Relaxed structures from a DFT study of H2 adsorbed on Al-terminated θ-CuAl2(001) precovered with 2.7 (Cp) per nm²

They can include metastable forms and reference structures, such as a clean host or a free molecule. Learned potentials proposed many of the starting structures, and made any amorphous part.

A slab (Al80C25Cu30H27), relaxed in rev-vdW-DF2 with the first 60 atoms held:
162
Lattice="13.5152 0 0 0 13.5152 0 0 0 25" pbc="T T F"
Al 2.275 0.068 6
Al 5.474 0.428 6
Al 13.447 2.275 6
Al 3.131 2.635 6
Al 7.681 2.771 6
Al 10.88 3.131 6
Al 5.338 4.978 6
Al 8.537 5.338 6
Al 13.087 5.474 6
Al 2.771 5.834 6
Al 10.744 7.681 6
Al 0.428 8.041 6
Al 4.978 8.177 6
Al 8.177 8.537 6
Al 2.635 10.384 6
Al 5.834 10.744 6
Al 10.384 10.88 6
Al 0.068 11.24 6
Al 8.041 13.087 6
Al 11.24 13.447 6
Cu 0 0 7.218
Cu 9.461 1.352 7.218
Cu 5.406 2.703 7.218
Cu 1.352 4.055 7.218
Cu 10.812 5.406 7.218
Cu 6.758 6.758 7.218
Cu 2.703 8.109 7.218
Cu 12.164 9.461 7.218
Cu 8.109 10.812 7.218
Cu 4.055 12.164 7.218
Al 3.987 0.924 8.435
Al 7.186 1.284 8.435
Al 11.736 1.419 8.435
Al 1.419 1.779 8.435
Al 9.393 3.627 8.435
Al 12.591 3.987 8.435
Al 3.627 4.122 8.435
Al 6.826 4.482 8.435
Al 1.284 6.33 8.435
Al 4.482 6.69 8.435
Al 9.033 6.826 8.435
Al 12.232 7.186 8.435
Al 6.69 9.033 8.435
Al 9.889 9.393 8.435
Al 0.924 9.529 8.435
Al 4.122 9.889 8.435
Al 12.096 11.736 8.435
Al 1.779 12.096 8.435
Al 6.33 12.232 8.435
Al 9.529 12.591 8.435
Cu 0 0 9.653
Cu 9.461 1.352 9.653
Cu 5.406 2.703 9.653
Cu 1.352 4.055 9.653
Cu 10.812 5.406 9.653
Cu 6.758 6.758 9.653
Cu 2.703 8.109 9.653
Cu 12.164 9.461 9.653
Cu 8.109 10.812 9.653
Cu 4.055 12.164 9.653
Al 5.47 0.403 10.787
Al 13.444 2.25 10.799
Al 10.882 3.096 10.783
Al 5.339 4.95 10.79
Al 2.783 5.805 10.785
Al 10.727 7.664 10.78
Al 8.175 8.514 10.789
Al 2.609 10.363 10.783
Al 0.054 11.226 10.792
Al 8.028 13.062 10.801
Al 2.265 0.091 10.888
Al 3.102 2.625 10.926
Al 7.663 2.792 10.886
Al 8.536 5.311 10.912
Al 13.094 5.51 10.878
Al 0.445 8.025 10.938
Al 5.01 8.195 10.892
Al 5.829 10.728 10.927
Al 10.393 10.896 10.902
Al 11.22 13.432 10.933
Cu 9.42 1.338 12.097
Cu 5.344 2.669 12.134
Cu 1.317 4.044 12.099
Cu 10.798 5.371 12.076
Cu 6.768 6.683 12.133
Cu 2.729 8.095 12.104
Cu 12.178 9.407 12.132
Cu 4.032 12.134 12.078
Cu 8.092 10.783 12.154
Cu 13.48 13.492 12.154
Al 7.1 1.063 13.01
Al 12.496 3.776 12.995
Al 4.395 6.459 12.999
Al 9.825 9.154 13.005
Al 1.716 11.856 13.001
Al 9.62 3.504 13.241
Al 1.546 6.205 13.25
Al 4.247 0.76 13.263
Al 1.007 1.87 13.337
Al 11.881 7.222 13.269
Al 7.06 8.825 13.306
Al 3.868 9.941 13.261
Al 12.46 11.543 13.321
Al 9.188 12.659 13.318
Al 11.619 1.25 13.426
Al 6.366 4.546 13.351
Al 8.984 6.592 13.438
Al 6.238 12.049 13.42
Al 3.489 3.919 13.457
Al 0.895 9.306 13.453
C 2.123 1.849 15.021
C 8.795 4.114 14.987
C 0.72 6.813 14.993
C 4.918 9.95 15.003
C 10.3 12.681 15.018
C 3.302 0.854 15.09
C 7.259 4.056 15.135
C 12.695 6.729 15.09
C 6.125 8.996 15.13
C 11.508 11.727 15.137
C 10.955 0.539 15.265
C 2.835 3.192 15.295
C 9.085 5.604 15.27
H 12.303 5.724 15.321
C 0.968 8.311 15.277
C 5.574 11.323 15.257
H 3.012 13.329 15.316
H 6.844 3.065 15.379
H 5.886 7.955 15.399
H 11.265 10.688 15.409
H 10.275 1.326 15.629
H 10.102 5.815 15.63
H 4.894 12.103 15.627
H 2.183 3.991 15.682
H 1.973 8.546 15.662
H 9.243 3.499 15.802
H 1.154 6.21 15.822
H 4.204 9.724 15.828
H 1.438 1.623 15.87
H 9.6 12.453 15.854
C 4.255 1.49 16.029
C 12.33 7.813 16.032
C 7.075 9.708 16.01
C 12.456 12.44 16.021
C 12.136 0.246 16.095
C 3.984 2.818 16.143
C 6.944 5.154 16.078
C 13.349 8.707 16.136
C 6.756 11.03 16.083
C 7.983 6.027 16.152
H 7.965 9.252 16.449
H 5.105 0.976 16.483
H 3.744 6.608 16.483
H 11.346 7.915 16.496
H 13.345 11.983 16.462
H 12.715 1.005 16.625
H 5.976 5.289 16.563
H 7.338 11.789 16.609
H 4.573 3.529 16.723
H 7.98 6.954 16.727
H 13.314 9.632 16.713
H 3.647 6.815 17.201

A slab (Al80C25Cu30H27), relaxed in rev-vdW-DF2 with the first 60 atoms held:
162
Lattice="13.5152 0 0 0 13.5152 0 0 0 25" pbc="T T F"
Al 2.275 0.068 6
Al 5.474 0.428 6
Al 13.447 2.275 6
Al 3.131 2.635 6
Al 7.681 2.771 6
Al 10.88 3.131 6
Al 5.338 4.978 6
Al 8.537 5.338 6
Al 13.087 5.474 6
Al 2.771 5.834 6
Al 10.744 7.681 6
Al 0.428 8.041 6
Al 4.978 8.177 6
Al 8.177 8.537 6
Al 2.635 10.384 6
Al 5.834 10.744 6
Al 10.384 10.88 6
Al 0.068 11.24 6
Al 8.041 13.087 6
Al 11.24 13.447 6
Cu 0 0 7.218
Cu 9.461 1.352 7.218
Cu 5.406 2.703 7.218
Cu 1.352 4.055 7.218
Cu 10.812 5.406 7.218
Cu 6.758 6.758 7.218
Cu 2.703 8.109 7.218
Cu 12.164 9.461 7.218
Cu 8.109 10.812 7.218
Cu 4.055 12.164 7.218
Al 3.987 0.924 8.435
Al 7.186 1.284 8.435
Al 11.736 1.419 8.435
Al 1.419 1.779 8.435
Al 9.393 3.627 8.435
Al 12.591 3.987 8.435
Al 3.627 4.122 8.435
Al 6.826 4.482 8.435
Al 1.284 6.33 8.435
Al 4.482 6.69 8.435
Al 9.033 6.826 8.435
Al 12.232 7.186 8.435
Al 6.69 9.033 8.435
Al 9.889 9.393 8.435
Al 0.924 9.529 8.435
Al 4.122 9.889 8.435
Al 12.096 11.736 8.435
Al 1.779 12.096 8.435
Al 6.33 12.232 8.435
Al 9.529 12.591 8.435
Cu 0 0 9.653
Cu 9.461 1.352 9.653
Cu 5.406 2.703 9.653
Cu 1.352 4.055 9.653
Cu 10.812 5.406 9.653
Cu 6.758 6.758 9.653
Cu 2.703 8.109 9.653
Cu 12.164 9.461 9.653
Cu 8.109 10.812 9.653
Cu 4.055 12.164 9.653
Al 5.47 0.408 10.771
Al 13.442 2.248 10.79
Al 10.894 3.1 10.773
Al 5.328 4.958 10.809
Al 2.776 5.807 10.8
Al 10.731 7.657 10.795
Al 4.967 8.192 10.834
Al 8.164 8.514 10.825
Al 2.618 10.356 10.804
Al 5.825 10.729 10.827
Al 0.063 11.215 10.787
Al 8.025 13.062 10.778
Al 2.272 0.088 10.913
Al 3.123 2.618 10.928
Al 7.679 2.81 10.902
Al 13.092 5.509 10.889
Al 0.42 8.037 10.94
Al 10.38 10.903 10.895
Al 11.229 13.426 10.927
Al 8.524 5.337 10.953
Cu 9.42 1.301 12.081
Cu 1.329 4.025 12.085
Cu 10.797 5.385 12.145
Cu 6.731 6.753 12.118
Cu 12.124 9.422 12.076
Cu 8.081 10.792 12.141
Cu 4.028 12.117 12.095
Cu 5.384 2.679 12.158
Cu 2.671 8.109 12.172
Cu 13.491 13.498 12.152
Al 7.081 0.989 12.992
Al 12.506 3.753 12.995
Al 4.411 6.51 13.03
Al 9.78 9.166 13.002
Al 1.707 11.817 12.996
Al 6.606 9.007 13.138
Al 4.262 0.744 13.249
Al 9.649 3.46 13.218
Al 1.524 6.186 13.245
Al 4.075 9.881 13.211
Al 1.042 1.868 13.341
Al 6.452 4.569 13.342
Al 11.816 7.286 13.347
Al 12.392 11.56 13.258
Al 9.192 12.648 13.304
Al 11.626 1.218 13.43
Al 3.529 3.944 13.428
Al 8.932 6.642 13.437
Al 0.795 9.325 13.448
Al 6.178 11.899 13.413
C 2.182 1.865 15.021
C 7.591 4.542 15.021
C 12.945 7.261 15.025
C 10.28 12.645 15.018
C 3.36 0.867 15.095
C 8.761 3.536 15.069
C 0.61 6.267 15.091
C 11.471 11.665 15.096
C 10.982 0.484 15.266
H 8.473 2.497 15.301
C 2.898 3.21 15.27
H 0.327 5.225 15.313
C 8.327 5.876 15.269
C 0.148 8.602 15.291
H 11.2 10.623 15.337
H 3.069 13.351 15.349
C 5.839 11.402 15.58
H 10.328 1.276 15.66
H 2.253 4.007 15.671
H 7.697 6.672 15.686
H 13.018 9.403 15.68
C 4.555 10.734 15.711
C 6.837 10.383 15.775
H 7.913 10.554 15.805
H 3.589 11.236 15.762
H 1.5 1.653 15.876
H 6.919 4.329 15.882
H 12.268 7.041 15.882
C 6.197 9.149 15.912
C 4.785 9.37 15.902
H 5.993 12.442 15.88
H 9.598 12.433 15.875
C 4.338 1.522 15.994
C 9.759 4.17 15.96
C 1.567 6.903 16.027
H 4.023 8.602 16.018
C 12.438 12.329 15.999
C 12.158 0.142 16.09
C 4.074 2.853 16.087
C 9.51 5.503 16.068
C 1.297 8.232 16.139
H 6.683 8.195 16.1
H 5.201 1.022 16.439
H 10.624 3.651 16.379
H 13.307 11.833 16.437
H 5.025 6.098 16.547
H 2.412 6.384 16.484
H 12.761 0.876 16.629
H 4.686 3.577 16.628
H 10.137 6.219 16.604
H 1.879 8.95 16.721
H 5.137 6.24 17.278

A slab (Al80C25Cu30H27), relaxed in rev-vdW-DF2 with the first 60 atoms held:
162
Lattice="13.5152 0 0 0 13.5152 0 0 0 25" pbc="T T F"
Al 2.275 0.068 6
Al 5.474 0.428 6
Al 13.447 2.275 6
Al 3.131 2.635 6
Al 7.681 2.771 6
Al 10.88 3.131 6
Al 5.338 4.978 6
Al 8.537 5.338 6
Al 13.087 5.474 6
Al 2.771 5.834 6
Al 10.744 7.681 6
Al 0.428 8.041 6
Al 4.978 8.177 6
Al 8.177 8.537 6
Al 2.635 10.384 6
Al 5.834 10.744 6
Al 10.384 10.88 6
Al 0.068 11.24 6
Al 8.041 13.087 6
Al 11.24 13.447 6
Cu 0 0 7.218
Cu 9.461 1.352 7.218
Cu 5.406 2.703 7.218
Cu 1.352 4.055 7.218
Cu 10.812 5.406 7.218
Cu 6.758 6.758 7.218
Cu 2.703 8.109 7.218
Cu 12.164 9.461 7.218
Cu 8.109 10.812 7.218
Cu 4.055 12.164 7.218
Al 3.987 0.924 8.435
Al 7.186 1.284 8.435
Al 11.736 1.419 8.435
Al 1.419 1.779 8.435
Al 9.393 3.627 8.435
Al 12.591 3.987 8.435
Al 3.627 4.122 8.435
Al 6.826 4.482 8.435
Al 1.284 6.33 8.435
Al 4.482 6.69 8.435
Al 9.033 6.826 8.435
Al 12.232 7.186 8.435
Al 6.69 9.033 8.435
Al 9.889 9.393 8.435
Al 0.924 9.529 8.435
Al 4.122 9.889 8.435
Al 12.096 11.736 8.435
Al 1.779 12.096 8.435
Al 6.33 12.232 8.435
Al 9.529 12.591 8.435
Cu 0 0 9.653
Cu 9.461 1.352 9.653
Cu 5.406 2.703 9.653
Cu 1.352 4.055 9.653
Cu 10.812 5.406 9.653
Cu 6.758 6.758 9.653
Cu 2.703 8.109 9.653
Cu 12.164 9.461 9.653
Cu 8.109 10.812 9.653
Cu 4.055 12.164 9.653
Al 5.477 0.407 10.784
Al 13.437 2.254 10.802
Al 10.876 3.099 10.785
Al 5.333 4.95 10.793
Al 2.775 5.806 10.787
Al 10.743 7.657 10.793
Al 8.191 8.507 10.778
Al 2.609 10.368 10.783
Al 0.053 11.221 10.791
Al 8.029 13.058 10.794
Al 2.268 0.1 10.889
Al 3.11 2.628 10.937
Al 7.673 2.789 10.886
Al 8.516 5.318 10.912
Al 13.072 5.506 10.889
Al 0.436 8.023 10.931
Al 4.995 8.209 10.877
Al 5.828 10.734 10.933
Al 10.395 10.892 10.904
Al 11.227 13.425 10.923
Cu 9.428 1.308 12.079
Cu 1.306 4.047 12.099
Cu 10.751 5.374 12.132
Cu 6.73 6.712 12.078
Cu 2.716 8.105 12.101
Cu 12.166 9.393 12.138
Cu 4.027 12.139 12.078
Cu 5.372 2.695 12.153
Cu 8.09 10.797 12.153
Cu 13.484 13.498 12.155
Al 7.098 1.055 13.002
Al 12.489 3.776 13.008
Al 4.385 6.476 12.989
Al 9.79 9.159 13.007
Al 1.704 11.87 12.999
Al 4.228 0.776 13.235
Al 9.621 3.465 13.239
Al 1.488 6.223 13.223
Al 6.943 8.866 13.225
Al 3.804 9.971 13.288
Al 12.438 11.545 13.301
Al 9.172 12.666 13.338
Al 11.62 1.238 13.419
Al 1.013 1.877 13.35
Al 3.496 3.949 13.437
Al 6.391 4.584 13.361
Al 8.894 6.608 13.446
Al 11.767 7.254 13.356
Al 0.881 9.316 13.446
Al 6.223 12.044 13.431
C 2.15 1.877 15.03
C 7.526 4.552 15.033
C 0.692 6.831 14.982
C 4.875 9.956 15.013
C 10.303 12.677 15.027
C 3.336 0.888 15.088
C 8.693 3.542 15.076
C 12.67 6.782 15.139
C 6.06 8.969 15.082
C 11.506 11.716 15.129
C 10.972 0.53 15.266
H 8.398 2.503 15.297
C 2.859 3.225 15.279
C 8.263 5.884 15.296
H 5.789 7.93 15.325
C 0.994 8.318 15.268
C 5.582 11.304 15.269
H 3.062 13.364 15.335
H 12.257 5.792 15.391
H 11.264 10.675 15.397
H 10.304 1.317 15.644
H 2.019 8.521 15.619
H 2.213 4.025 15.675
H 7.632 6.688 15.701
H 4.936 12.099 15.669
H 1.141 6.209 15.79
H 1.477 1.655 15.887
H 6.856 4.335 15.896
H 4.184 9.736 15.859
H 9.613 12.454 15.873
C 4.32 1.545 15.979
C 9.673 4.162 16.001
C 7.043 9.626 15.971
C 12.472 12.42 15.999
C 12.163 0.228 16.078
C 4.044 2.873 16.085
C 9.423 5.493 16.121
C 12.368 7.882 16.084
C 6.767 10.955 16.075
C 13.414 8.745 16.158
H 3.905 6.337 16.337
H 5.194 1.044 16.402
H 10.523 3.634 16.438
H 7.917 9.126 16.394
H 13.363 11.957 16.428
H 12.756 0.983 16.599
H 4.653 3.601 16.624
H 11.401 8.024 16.572
H 7.378 11.684 16.611
H 10.034 6.195 16.69
H 13.422 9.67 16.736
H 3.862 6.613 17.037

A slab (Al80C25Cu30H27), relaxed in rev-vdW-DF2 with the first 60 atoms held:
162
Lattice="13.5152 0 0 0 13.5152 0 0 0 25" pbc="T T F"
Al 2.275 0.068 6
Al 5.474 0.428 6
Al 13.447 2.275 6
Al 3.131 2.635 6
Al 7.681 2.771 6
Al 10.88 3.131 6
Al 5.338 4.978 6
Al 8.537 5.338 6
Al 13.087 5.474 6
Al 2.771 5.834 6
Al 10.744 7.681 6
Al 0.428 8.041 6
Al 4.978 8.177 6
Al 8.177 8.537 6
Al 2.635 10.384 6
Al 5.834 10.744 6
Al 10.384 10.88 6
Al 0.068 11.24 6
Al 8.041 13.087 6
Al 11.24 13.447 6
Cu 0 0 7.218
Cu 9.461 1.352 7.218
Cu 5.406 2.703 7.218
Cu 1.352 4.055 7.218
Cu 10.812 5.406 7.218
Cu 6.758 6.758 7.218
Cu 2.703 8.109 7.218
Cu 12.164 9.461 7.218
Cu 8.109 10.812 7.218
Cu 4.055 12.164 7.218
Al 3.987 0.924 8.435
Al 7.186 1.284 8.435
Al 11.736 1.419 8.435
Al 1.419 1.779 8.435
Al 9.393 3.627 8.435
Al 12.591 3.987 8.435
Al 3.627 4.122 8.435
Al 6.826 4.482 8.435
Al 1.284 6.33 8.435
Al 4.482 6.69 8.435
Al 9.033 6.826 8.435
Al 12.232 7.186 8.435
Al 6.69 9.033 8.435
Al 9.889 9.393 8.435
Al 0.924 9.529 8.435
Al 4.122 9.889 8.435
Al 12.096 11.736 8.435
Al 1.779 12.096 8.435
Al 6.33 12.232 8.435
Al 9.529 12.591 8.435
Cu 0 0 9.653
Cu 9.461 1.352 9.653
Cu 5.406 2.703 9.653
Cu 1.352 4.055 9.653
Cu 10.812 5.406 9.653
Cu 6.758 6.758 9.653
Cu 2.703 8.109 9.653
Cu 12.164 9.461 9.653
Cu 8.109 10.812 9.653
Cu 4.055 12.164 9.653
Al 5.47 0.406 10.774
Al 13.438 2.25 10.788
Al 10.889 3.102 10.777
Al 5.327 4.958 10.807
Al 2.776 5.809 10.8
Al 10.736 7.657 10.798
Al 4.963 8.191 10.83
Al 8.167 8.512 10.824
Al 2.625 10.354 10.816
Al 5.818 10.724 10.815
Al 0.067 11.214 10.785
Al 8.025 13.062 10.781
Al 2.268 0.093 10.905
Al 3.121 2.621 10.926
Al 7.677 2.812 10.902
Al 13.092 5.512 10.888
Al 0.426 8.04 10.943
Al 10.38 10.903 10.895
Al 11.226 13.428 10.928
Al 8.525 5.338 10.952
Cu 9.413 1.303 12.086
Cu 1.324 4.027 12.082
Cu 10.797 5.393 12.148
Cu 6.726 6.75 12.111
Cu 12.124 9.424 12.078
Cu 8.08 10.792 12.142
Cu 4.017 12.122 12.089
Cu 5.381 2.681 12.156
Cu 2.683 8.127 12.182
Cu 13.486 13.504 12.15
Al 7.072 0.991 12.999
Al 12.502 3.756 12.995
Al 4.408 6.517 13.032
Al 9.776 9.171 13.007
Al 1.698 11.833 12.992
Al 6.561 9.015 13.091
Al 4.239 0.756 13.238
Al 9.638 3.471 13.217
Al 1.507 6.199 13.226
Al 1.033 1.871 13.344
Al 6.431 4.573 13.345
Al 4.03 9.925 13.306
Al 12.386 11.565 13.253
Al 9.18 12.649 13.314
Al 11.618 1.223 13.43
Al 3.519 3.954 13.421
Al 8.921 6.649 13.437
Al 11.804 7.297 13.364
Al 0.795 9.334 13.446
Al 6.164 11.9 13.378
C 2.178 1.87 15.021
C 7.571 4.551 15.02
C 12.949 7.273 15.034
C 10.278 12.648 15.022
C 3.367 0.884 15.098
C 8.75 3.557 15.07
C 0.606 6.269 15.079
C 11.472 11.67 15.094
C 10.976 0.488 15.267
H 8.473 2.516 15.301
C 2.88 3.224 15.26
H 0.318 5.228 15.298
C 8.291 5.893 15.266
C 0.168 8.607 15.295
H 11.204 10.628 15.338
H 3.089 13.366 15.363
C 4.351 10.489 15.622
C 5.487 11.397 15.579
H 10.322 1.279 15.662
H 2.228 4.016 15.656
H 7.646 6.687 15.668
H 13.05 9.411 15.699
H 3.314 10.807 15.745
C 6.647 10.621 15.844
H 5.404 12.471 15.757
H 1.5 1.655 15.879
H 6.9 4.333 15.882
H 12.281 7.056 15.899
C 4.856 9.2 15.912
H 7.665 11.005 15.913
H 9.604 12.433 15.884
C 4.343 1.559 15.987
C 9.738 4.202 15.965
C 1.582 6.892 16.004
H 4.255 8.296 16.016
C 6.266 9.272 15.986
C 12.44 12.337 15.995
C 12.156 0.149 16.088
C 4.063 2.886 16.074
C 9.473 5.532 16.074
C 1.328 8.223 16.123
H 6.938 8.446 16.206
H 5.218 1.075 16.426
H 10.607 3.692 16.386
H 2.429 6.363 16.447
H 13.311 11.843 16.43
H 12.757 0.885 16.626
H 4.669 3.622 16.607
H 10.091 6.254 16.611
H 1.929 8.93 16.698
H 7.802 1.026 17.229
H 7.874 0.279 17.286
